Relaxed crystal structures

VMo7(P2O7)8 (P-1), relaxed in r2SCAN+U:
{"group": "P-1", "cell": {"a": 11.239, "b": 11.32, "c": 11.37, "alpha": 60.39, "beta": 60.41, "gamma": 60.24}, "sites": [["V", "1a", 0, 0, 0], ["Mo", "1b", 0, 0, 0.5], ["Mo", "1c", 0, 0.5, 0], ["Mo", "1d", 0.5, 0, 0], ["Mo", "1e", 0.5, 0.5, 0], ["Mo", "1f", 0.5, 0, 0.5], ["Mo", "1g", 0, 0.5, 0.5], ["Mo", "1h", 0.5, 0.5, 0.5], ["P", "2i", 0.0722, 0.8121, 0.817], ["P", "2i", 0.1863, 0.187, 0.6988], ["P", "2i", 0.2076, 0.3835, 0.2084], ["P", "2i", 0.2081, 0.7111, 0.3768], ["P", "2i", 0.2977, 0.2954, 0.8004], ["P", "2i", 0.3085, 0.8222, 0.0571], ["P", "2i", 0.3192, 0.06, 0.3126], ["P", "2i", 0.3925, 0.7106, 0.701], ["O", "2i", 0.003, 0.8845, 0.7041], ["O", "2i", 0.0144, 0.1098, 0.0741], ["O", "2i", 0.065, 0.1266, 0.8121], ["O", "2i", 0.0915, 0.6522, 0.8912], ["O", "2i", 0.101, 0.4078, 0.3502], ["O", "2i", 0.1188, 0.8079, 0.4689], ["O", "2i", 0.1325, 0.3443, 0.6105], ["O", "2i", 0.1335, 0.6221, 0.3935], ["O", "2i", 0.1348, 0.3949, 0.1209], ["O", "2i", 0.1485, 0.3953, 0.8609], ["O", "2i", 0.1796, 0.0434, 0.4353], ["O", "2i", 0.1938, 0.868, 0.9956], ["O", "2i", 0.2316, 0.8206, 0.7436], ["O", "2i", 0.2323, 0.8217, 0.2173], ["O", "2i", 0.269, 0.1827, 0.7814], ["O", "2i", 0.2899, 0.0936, 0.606], ["O", "2i", 0.3059, 0.4739, 0.1293], ["O", "2i", 0.3131, 0.2221, 0.2498], ["O", "2i", 0.3464, 0.0164, 0.1934], ["O", "2i", 0.3569, 0.6183, 0.3943], ["O", "2i", 0.3765, 0.379, 0.6524], ["O", "2i", 0.3832, 0.9351, 0.9766], ["O", "2i", 0.3867, 0.2071, 0.8996], ["O", "2i", 0.3992, 0.648, 0.6071], ["O", "2i", 0.4207, 0.6774, 0.0537], ["O", "2i", 0.423, 0.5981, 0.8377], ["O", "2i", 0.4475, 0.9796, 0.3669], ["O", "2i", 0.4893, 0.8026, 0.6269]]}

WMo7(P2O7)8 (P-1), relaxed in r2SCAN+U:
{"group": "P-1", "cell": {"a": 11.263, "b": 11.359, "c": 11.389, "alpha": 90.23, "beta": 119.38, "gamma": 119.63}, "sites": [["W", "1a", 0, 0, 0], ["Mo", "1b", 0, 0, 0.5], ["Mo", "1c", 0, 0.5, 0], ["Mo", "1d", 0.5, 0, 0], ["Mo", "1e", 0.5, 0.5, 0], ["Mo", "1f", 0.5, 0, 0.5], ["Mo", "1g", 0, 0.5, 0.5], ["Mo", "1h", 0.5, 0.5, 0.5], ["P", "2i", 0.0813, 0.2907, 0.8742], ["P", "2i", 0.1066, 0.7111, 0.8012], ["P", "2i", 0.1126, 0.191, 0.31], ["P", "2i", 0.1346, 0.8178, 0.448], ["P", "2i", 0.3786, 0.19, 0.8062], ["P", "2i", 0.3882, 0.0709, 0.1926], ["P", "2i", 0.4043, 0.7044, 0.2986], ["P", "2i", 0.4046, 0.6077, 0.7058], ["O", "2i", 0.0267, 0.3821, 0.8973], ["O", "2i", 0.0293, 0.6064, 0.6617], ["O", "2i", 0.0441, 0.6423, 0.8887], ["O", "2i", 0.0533, 0.8114, 0.2874], ["O", "2i", 0.0572, 0.8224, 0.7625], ["O", "2i", 0.0622, 0.8562, 0.5097], ["O", "2i", 0.0664, 0.1848, 0.9551], ["O", "2i", 0.1052, 0.1127, 0.1961], ["O", "2i", 0.1148, 0.6775, 0.4604], ["O", "2i", 0.1225, 0.1108, 0.4175], ["O", "2i", 0.2016, 0.1411, 0.6935], ["O", "2i", 0.2192, 0.5138, 0.6282], ["O", "2i", 0.2358, 0.0567, 0.0738], ["O", "2i", 0.2429, 0.6154, 0.1521], ["O", "2i", 0.245, 0.3799, 0.8925], ["O", "2i", 0.2486, 0.3479, 0.3751], ["O", "2i", 0.2945, 0.8021, 0.881], ["O", "2i", 0.3173, 0.9373, 0.5216], ["O", "2i", 0.3741, 0.0253, 0.3127], ["O", "2i", 0.3789, 0.0902, 0.8919], ["O", "2i", 0.3972, 0.7922, 0.3911], ["O", "2i", 0.4394, 0.9929, 0.1395], ["O", "2i", 0.4549, 0.7671, 0.7399], ["O", "2i", 0.4585, 0.185, 0.7255], ["O", "2i", 0.4639, 0.6147, 0.3708], ["O", "2i", 0.4721, 0.5973, 0.6215], ["O", "2i", 0.4857, 0.3454, 0.8991], ["O", "2i", 0.4944, 0.5888, 0.8485]]}

RuMo7(P2O7)8 (P-1), relaxed in r2SCAN+U:
{"group": "P-1", "cell": {"a": 11.266, "b": 11.324, "c": 11.347, "alpha": 90.26, "beta": 119.41, "gamma": 119.79}, "sites": [["Ru", "1a", 0, 0, 0], ["Mo", "1b", 0, 0, 0.5], ["Mo", "1c", 0, 0.5, 0], ["Mo", "1d", 0.5, 0, 0], ["Mo", "1e", 0.5, 0.5, 0], ["Mo", "1f", 0.5, 0, 0.5], ["Mo", "1g", 0, 0.5, 0.5], ["Mo", "1h", 0.5, 0.5, 0.5], ["P", "2i", 0.0829, 0.2912, 0.3751], ["P", "2i", 0.1011, 0.7106, 0.2984], ["P", "2i", 0.1156, 0.1872, 0.8142], ["P", "2i", 0.1329, 0.822, 0.9481], ["P", "2i", 0.3742, 0.1863, 0.3043], ["P", "2i", 0.385, 0.0662, 0.6911], ["P", "2i", 0.4047, 0.6091, 0.207], ["P", "2i", 0.4074, 0.7079, 0.7978], ["O", "2i", 0.0198, 0.6026, 0.1584], ["O", "2i", 0.0296, 0.3846, 0.3973], ["O", "2i", 0.039, 0.6436, 0.3872], ["O", "2i", 0.0509, 0.8217, 0.2566], ["O", "2i", 0.0525, 0.8144, 0.786], ["O", "2i", 0.0532, 0.856, 0.0065], ["O", "2i", 0.0714, 0.1885, 0.4606], ["O", "2i", 0.1046, 0.1066, 0.6982], ["O", "2i", 0.1079, 0.6789, 0.9591], ["O", "2i", 0.1341, 0.1141, 0.9272], ["O", "2i", 0.1944, 0.1328, 0.1928], ["O", "2i", 0.22, 0.5176, 0.1351], ["O", "2i", 0.2315, 0.0494, 0.57], ["O", "2i", 0.2446, 0.6268, 0.6501], ["O", "2i", 0.2456, 0.3808, 0.3912], ["O", "2i", 0.2563, 0.3455, 0.8731], ["O", "2i", 0.2892, 0.8021, 0.3767], ["O", "2i", 0.3148, 0.9394, 0.0257], ["O", "2i", 0.3681, 0.0191, 0.8107], ["O", "2i", 0.3789, 0.0907, 0.395], ["O", "2i", 0.4038, 0.7976, 0.8949], ["O", "2i", 0.4384, 0.9894, 0.6396], ["O", "2i", 0.4532, 0.1796, 0.2238], ["O", "2i", 0.4583, 0.591, 0.1123], ["O", "2i", 0.4593, 0.6127, 0.8619], ["O", "2i", 0.4594, 0.7705, 0.2398], ["O", "2i", 0.4795, 0.3434, 0.3942], ["O", "2i", 0.4992, 0.5927, 0.3504]]}

FeMo7(P2O7)8 (P-1), relaxed in r2SCAN+U:
{"group": "P-1", "cell": {"a": 11.291, "b": 11.315, "c": 11.368, "alpha": 60.63, "beta": 60.59, "gamma": 60.21}, "sites": [["Fe", "1a", 0, 0, 0], ["Mo", "1b", 0, 0, 0.5], ["Mo", "1c", 0, 0.5, 0], ["Mo", "1d", 0.5, 0, 0], ["Mo", "1e", 0.5, 0.5, 0], ["Mo", "1f", 0.5, 0, 0.5], ["Mo", "1g", 0, 0.5, 0.5], ["Mo", "1h", 0.5, 0.5, 0.5], ["P", "2i", 0.1039, 0.7915, 0.8019], ["P", "2i", 0.1801, 0.437, 0.1888], ["P", "2i", 0.1862, 0.6811, 0.4497], ["P", "2i", 0.1969, 0.204, 0.7001], ["P", "2i", 0.2923, 0.7931, 0.1241], ["P", "2i", 0.2934, 0.1124, 0.291], ["P", "2i", 0.3109, 0.3069, 0.8052], ["P", "2i", 0.4226, 0.6913, 0.6904], ["O", "2i", 0.0116, 0.6962, 0.8752], ["O", "2i", 0.0501, 0.5139, 0.138], ["O", "2i", 0.0633, 0.8214, 0.4629], ["O", "2i", 0.08, 0.8961, 0.6602], ["O", "2i", 0.0911, 0.8591, 0.8938], ["O", "2i", 0.1069, 0.2978, 0.6003], ["O", "2i", 0.1236, 0.1147, 0.841], ["O", "2i", 0.1272, 0.5604, 0.5214], ["O", "2i", 0.1506, 0.4811, 0.3097], ["O", "2i", 0.1524, 0.8859, 0.0962], ["O", "2i", 0.1882, 0.2728, 0.2538], ["O", "2i", 0.2033, 0.0175, 0.3682], ["O", "2i", 0.2117, 0.4004, 0.8982], ["O", "2i", 0.2258, 0.3139, 0.7244], ["O", "2i", 0.2641, 0.694, 0.2867], ["O", "2i", 0.2667, 0.6803, 0.7635], ["O", "2i", 0.2962, 0.6469, 0.5109], ["O", "2i", 0.3164, 0.4542, 0.0682], ["O", "2i", 0.3475, 0.1151, 0.6262], ["O", "2i", 0.3647, 0.1479, 0.8926], ["O", "2i", 0.3779, 0.8782, 0.1011], ["O", "2i", 0.3804, 0.0991, 0.365], ["O", "2i", 0.3901, 0.683, 0.0466], ["O", "2i", 0.3937, 0.0894, 0.1436], ["O", "2i", 0.4053, 0.8496, 0.6155], ["O", "2i", 0.4367, 0.3594, 0.6934], ["O", "2i", 0.4863, 0.392, 0.4145], ["O", "2i", 0.4926, 0.6198, 0.8041]]}

ScMo7(P2O7)8 (P-1), relaxed in r2SCAN+U:
{"group": "P-1", "cell": {"a": 11.357, "b": 11.358, "c": 11.359, "alpha": 60.16, "beta": 60.6, "gamma": 60.5}, "sites": [["Sc", "1a", 0, 0, 0], ["Mo", "1b", 0, 0, 0.5], ["Mo", "1c", 0, 0.5, 0], ["Mo", "1d", 0.5, 0, 0], ["Mo", "1e", 0.5, 0.5, 0], ["Mo", "1f", 0.5, 0, 0.5], ["Mo", "1g", 0, 0.5, 0.5], ["Mo", "1h", 0.5, 0.5, 0.5], ["P", "2i", 0.1221, 0.7891, 0.3015], ["P", "2i", 0.184, 0.4485, 0.1777], ["P", "2i", 0.1942, 0.6925, 0.6874], ["P", "2i", 0.2053, 0.214, 0.8896], ["P", "2i", 0.2873, 0.1197, 0.2921], ["P", "2i", 0.3059, 0.7915, 0.7962], ["P", "2i", 0.312, 0.3086, 0.5734], ["P", "2i", 0.4432, 0.6825, 0.1899], ["O", "2i", 0.0377, 0.6861, 0.4077], ["O", "2i", 0.061, 0.475, 0.3087], ["O", "2i", 0.094, 0.6075, 0.7897], ["O", "2i", 0.0936, 0.8762, 0.1624], ["O", "2i", 0.1054, 0.8799, 0.3768], ["O", "2i", 0.1131, 0.1415, 0.9121], ["O", "2i", 0.1126, 0.853, 0.6306], ["O", "2i", 0.1354, 0.5203, 0.0473], ["O", "2i", 0.1359, 0.3093, 0.9801], ["O", "2i", 0.141, 0.0933, 0.3927], ["O", "2i", 0.1662, 0.8779, 0.8737], ["O", "2i", 0.1995, 0.3847, 0.5007], ["O", "2i", 0.2374, 0.3237, 0.7271], ["O", "2i", 0.2463, 0.2826, 0.1952], ["O", "2i", 0.2815, 0.6814, 0.7684], ["O", "2i", 0.2832, 0.6836, 0.2757], ["O", "2i", 0.3013, 0.6338, 0.5653], ["O", "2i", 0.3053, 0.4927, 0.1463], ["O", "2i", 0.3509, 0.1112, 0.9065], ["O", "2i", 0.3623, 0.0339, 0.1945], ["O", "2i", 0.3661, 0.0987, 0.3785], ["O", "2i", 0.375, 0.8832, 0.6458], ["O", "2i", 0.3788, 0.1493, 0.5956], ["O", "2i", 0.4108, 0.699, 0.8806], ["O", "2i", 0.4241, 0.3828, 0.4851], ["O", "2i", 0.4422, 0.8299, 0.0784], ["O", "2i", 0.4812, 0.429, 0.8812], ["O", "2i", 0.4892, 0.3584, 0.7027]]}

RhMo7(P2O7)8 (P-1), relaxed in r2SCAN+U:
{"group": "P-1", "cell": {"a": 11.183, "b": 11.296, "c": 11.342, "alpha": 89.98, "beta": 60.5, "gamma": 60.39}, "sites": [["Rh", "1a", 0, 0, 0], ["Mo", "1b", 0, 0, 0.5], ["Mo", "1c", 0, 0.5, 0], ["Mo", "1d", 0.5, 0, 0], ["Mo", "1e", 0.5, 0.5, 0], ["Mo", "1f", 0.5, 0, 0.5], ["Mo", "1g", 0, 0.5, 0.5], ["Mo", "1h", 0.5, 0.5, 0.5], ["P", "2i", 0.0867, 0.6162, 0.2107], ["P", "2i", 0.0924, 0.7088, 0.8046], ["P", "2i", 0.1215, 0.0577, 0.6927], ["P", "2i", 0.1234, 0.1915, 0.3037], ["P", "2i", 0.3583, 0.8227, 0.9537], ["P", "2i", 0.3806, 0.1949, 0.812], ["P", "2i", 0.3934, 0.7101, 0.3002], ["P", "2i", 0.4223, 0.2886, 0.3698], ["O", "2i", 0.0032, 0.4014, 0.6447], ["O", "2i", 0.0141, 0.3479, 0.3952], ["O", "2i", 0.0199, 0.5979, 0.1275], ["O", "2i", 0.0309, 0.7772, 0.242], ["O", "2i", 0.0329, 0.6148, 0.8828], ["O", "2i", 0.0507, 0.1858, 0.2153], ["O", "2i", 0.0663, 0.9847, 0.6375], ["O", "2i", 0.1001, 0.793, 0.8991], ["O", "2i", 0.1183, 0.0928, 0.3917], ["O", "2i", 0.1457, 0.0096, 0.807], ["O", "2i", 0.1766, 0.9401, 0.0338], ["O", "2i", 0.2056, 0.802, 0.3754], ["O", "2i", 0.2452, 0.3558, 0.8877], ["O", "2i", 0.2492, 0.6105, 0.6598], ["O", "2i", 0.2575, 0.3854, 0.389], ["O", "2i", 0.2729, 0.5239, 0.1326], ["O", "2i", 0.2789, 0.0377, 0.5653], ["O", "2i", 0.3029, 0.1411, 0.1956], ["O", "2i", 0.3716, 0.1156, 0.9207], ["O", "2i", 0.3752, 0.1301, 0.7017], ["O", "2i", 0.3885, 0.6764, 0.9592], ["O", "2i", 0.4271, 0.1866, 0.4571], ["O", "2i", 0.4356, 0.8579, 0.0145], ["O", "2i", 0.4454, 0.8147, 0.7908], ["O", "2i", 0.4472, 0.8193, 0.2661], ["O", "2i", 0.4483, 0.6391, 0.3934], ["O", "2i", 0.4777, 0.6032, 0.1604], ["O", "2i", 0.4868, 0.3718, 0.3936]]}

InMo7(P2O7)8 (P-1), relaxed in r2SCAN+U:
{"group": "P-1", "cell": {"a": 11.319, "b": 11.353, "c": 11.353, "alpha": 60.4, "beta": 60.52, "gamma": 60.67}, "sites": [["In", "1a", 0, 0, 0], ["Mo", "1b", 0, 0, 0.5], ["Mo", "1c", 0, 0.5, 0], ["Mo", "1d", 0.5, 0, 0], ["Mo", "1e", 0.5, 0.5, 0], ["Mo", "1f", 0.5, 0, 0.5], ["Mo", "1g", 0, 0.5, 0.5], ["Mo", "1h", 0.5, 0.5, 0.5], ["P", "2i", 0.1138, 0.7929, 0.7851], ["P", "2i", 0.1796, 0.186, 0.4548], ["P", "2i", 0.1918, 0.4379, 0.6851], ["P", "2i", 0.209, 0.6901, 0.2119], ["P", "2i", 0.2953, 0.2882, 0.1247], ["P", "2i", 0.3006, 0.121, 0.7878], ["P", "2i", 0.3146, 0.8057, 0.3091], ["P", "2i", 0.4297, 0.6841, 0.6929], ["O", "2i", 0.022, 0.8639, 0.69], ["O", "2i", 0.0525, 0.1368, 0.5122], ["O", "2i", 0.0933, 0.4268, 0.8376], ["O", "2i", 0.0937, 0.885, 0.856], ["O", "2i", 0.0957, 0.6474, 0.888], ["O", "2i", 0.1035, 0.5164, 0.5863], ["O", "2i", 0.13, 0.5808, 0.3039], ["O", "2i", 0.1341, 0.8312, 0.124], ["O", "2i", 0.1437, 0.2951, 0.5161], ["O", "2i", 0.1555, 0.1051, 0.868], ["O", "2i", 0.1894, 0.3677, 0.0468], ["O", "2i", 0.2053, 0.2677, 0.2882], ["O", "2i", 0.2087, 0.9101, 0.3881], ["O", "2i", 0.2355, 0.7132, 0.324], ["O", "2i", 0.2755, 0.7596, 0.6764], ["O", "2i", 0.2836, 0.2819, 0.6774], ["O", "2i", 0.2957, 0.5137, 0.6341], ["O", "2i", 0.3114, 0.0576, 0.4801], ["O", "2i", 0.3594, 0.6164, 0.1236], ["O", "2i", 0.3678, 0.1043, 0.8859], ["O", "2i", 0.3792, 0.8759, 0.1486], ["O", "2i", 0.3834, 0.3814, 0.0848], ["O", "2i", 0.3938, 0.1444, 0.11], ["O", "2i", 0.4021, 0.0298, 0.6908], ["O", "2i", 0.4024, 0.6283, 0.8547], ["O", "2i", 0.4338, 0.7027, 0.3746], ["O", "2i", 0.4887, 0.4373, 0.3681], ["O", "2i", 0.4929, 0.2086, 0.3867]]}

TiMo7(P2O7)8 (P-1), relaxed in r2SCAN+U:
{"group": "P-1", "cell": {"a": 11.306, "b": 11.312, "c": 11.359, "alpha": 60.19, "beta": 60.57, "gamma": 60.4}, "sites": [["Ti", "1a", 0, 0, 0], ["Mo", "1b", 0, 0, 0.5], ["Mo", "1c", 0, 0.5, 0], ["Mo", "1d", 0.5, 0, 0], ["Mo", "1e", 0.5, 0.5, 0], ["Mo", "1f", 0.5, 0, 0.5], ["Mo", "1g", 0, 0.5, 0.5], ["Mo", "1h", 0.5, 0.5, 0.5], ["P", "2i", 0.0553, 0.3131, 0.3168], ["P", "2i", 0.1886, 0.9314, 0.6922], ["P", "2i", 0.1933, 0.7055, 0.2067], ["P", "2i", 0.2067, 0.2059, 0.8858], ["P", "2i", 0.2982, 0.6122, 0.7882], ["P", "2i", 0.3051, 0.8132, 0.3078], ["P", "2i", 0.3105, 0.3195, 0.5579], ["P", "2i", 0.3773, 0.2073, 0.2088], ["O", "2i", 0.0087, 0.7971, 0.6437], ["O", "2i", 0.0258, 0.6134, 0.5732], ["O", "2i", 0.0607, 0.4232, 0.167], ["O", "2i", 0.0713, 0.0108, 0.6249], ["O", "2i", 0.0951, 0.6135, 0.2994], ["O", "2i", 0.1128, 0.1234, 0.9265], ["O", "2i", 0.1158, 0.853, 0.119], ["O", "2i", 0.1328, 0.9148, 0.8486], ["O", "2i", 0.1367, 0.314, 0.9617], ["O", "2i", 0.155, 0.5969, 0.8916], ["O", "2i", 0.1956, 0.3523, 0.5023], ["O", "2i", 0.1988, 0.9349, 0.369], ["O", "2i", 0.2163, 0.2313, 0.3171], ["O", "2i", 0.2167, 0.7335, 0.3174], ["O", "2i", 0.2304, 0.3028, 0.7227], ["O", "2i", 0.2717, 0.7749, 0.6792], ["O", "2i", 0.2974, 0.0109, 0.6042], ["O", "2i", 0.3378, 0.6336, 0.1171], ["O", "2i", 0.3543, 0.1053, 0.8994], ["O", "2i", 0.3576, 0.4503, 0.4923], ["O", "2i", 0.3724, 0.5204, 0.6931], ["O", "2i", 0.3859, 0.8705, 0.149], ["O", "2i", 0.3931, 0.1421, 0.1124], ["O", "2i", 0.3947, 0.5876, 0.8607], ["O", "2i", 0.3974, 0.3549, 0.1264], ["O", "2i", 0.4042, 0.7094, 0.3947], ["O", "2i", 0.4369, 0.1869, 0.5369], ["O", "2i", 0.4662, 0.1095, 0.3086]]}

SnMo7(P2O7)8 (P-1), relaxed in r2SCAN+U:
{"group": "P-1", "cell": {"a": 11.288, "b": 11.343, "c": 11.374, "alpha": 60.35, "beta": 60.45, "gamma": 60.52}, "sites": [["Sn", "1a", 0, 0, 0], ["Mo", "1b", 0, 0, 0.5], ["Mo", "1c", 0, 0.5, 0], ["Mo", "1d", 0.5, 0, 0], ["Mo", "1e", 0.5, 0.5, 0], ["Mo", "1f", 0.5, 0, 0.5], ["Mo", "1g", 0, 0.5, 0.5], ["Mo", "1h", 0.5, 0.5, 0.5], ["P", "2i", 0.0727, 0.3127, 0.8099], ["P", "2i", 0.1891, 0.1915, 0.1893], ["P", "2i", 0.2039, 0.7085, 0.3883], ["P", "2i", 0.207, 0.8792, 0.7082], ["P", "2i", 0.2975, 0.3003, 0.2923], ["P", "2i", 0.3151, 0.5577, 0.8162], ["P", "2i", 0.3162, 0.8122, 0.0622], ["P", "2i", 0.3903, 0.2027, 0.7113], ["O", "2i", 0.0043, 0.7966, 0.102], ["O", "2i", 0.01, 0.5681, 0.1257], ["O", "2i", 0.0632, 0.3009, 0.1346], ["O", "2i", 0.0916, 0.3679, 0.6523], ["O", "2i", 0.0918, 0.8502, 0.4083], ["O", "2i", 0.1184, 0.9697, 0.8049], ["O", "2i", 0.1325, 0.8897, 0.623], ["O", "2i", 0.1342, 0.6106, 0.4098], ["O", "2i", 0.1397, 0.102, 0.3465], ["O", "2i", 0.1494, 0.3619, 0.3865], ["O", "2i", 0.1802, 0.9375, 0.0433], ["O", "2i", 0.2038, 0.4937, 0.8602], ["O", "2i", 0.2292, 0.238, 0.8218], ["O", "2i", 0.2398, 0.7173, 0.816], ["O", "2i", 0.2734, 0.2754, 0.18], ["O", "2i", 0.2897, 0.1004, 0.095], ["O", "2i", 0.3018, 0.6385, 0.4747], ["O", "2i", 0.3046, 0.7452, 0.226], ["O", "2i", 0.3445, 0.6956, 0.0146], ["O", "2i", 0.3531, 0.9006, 0.6128], ["O", "2i", 0.3822, 0.1546, 0.3741], ["O", "2i", 0.3844, 0.4025, 0.2008], ["O", "2i", 0.3918, 0.4758, 0.9262], ["O", "2i", 0.4017, 0.1137, 0.641], ["O", "2i", 0.4101, 0.347, 0.6078], ["O", "2i", 0.4269, 0.5534, 0.6712], ["O", "2i", 0.4457, 0.8637, 0.9885], ["O", "2i", 0.4858, 0.1267, 0.8036]]}
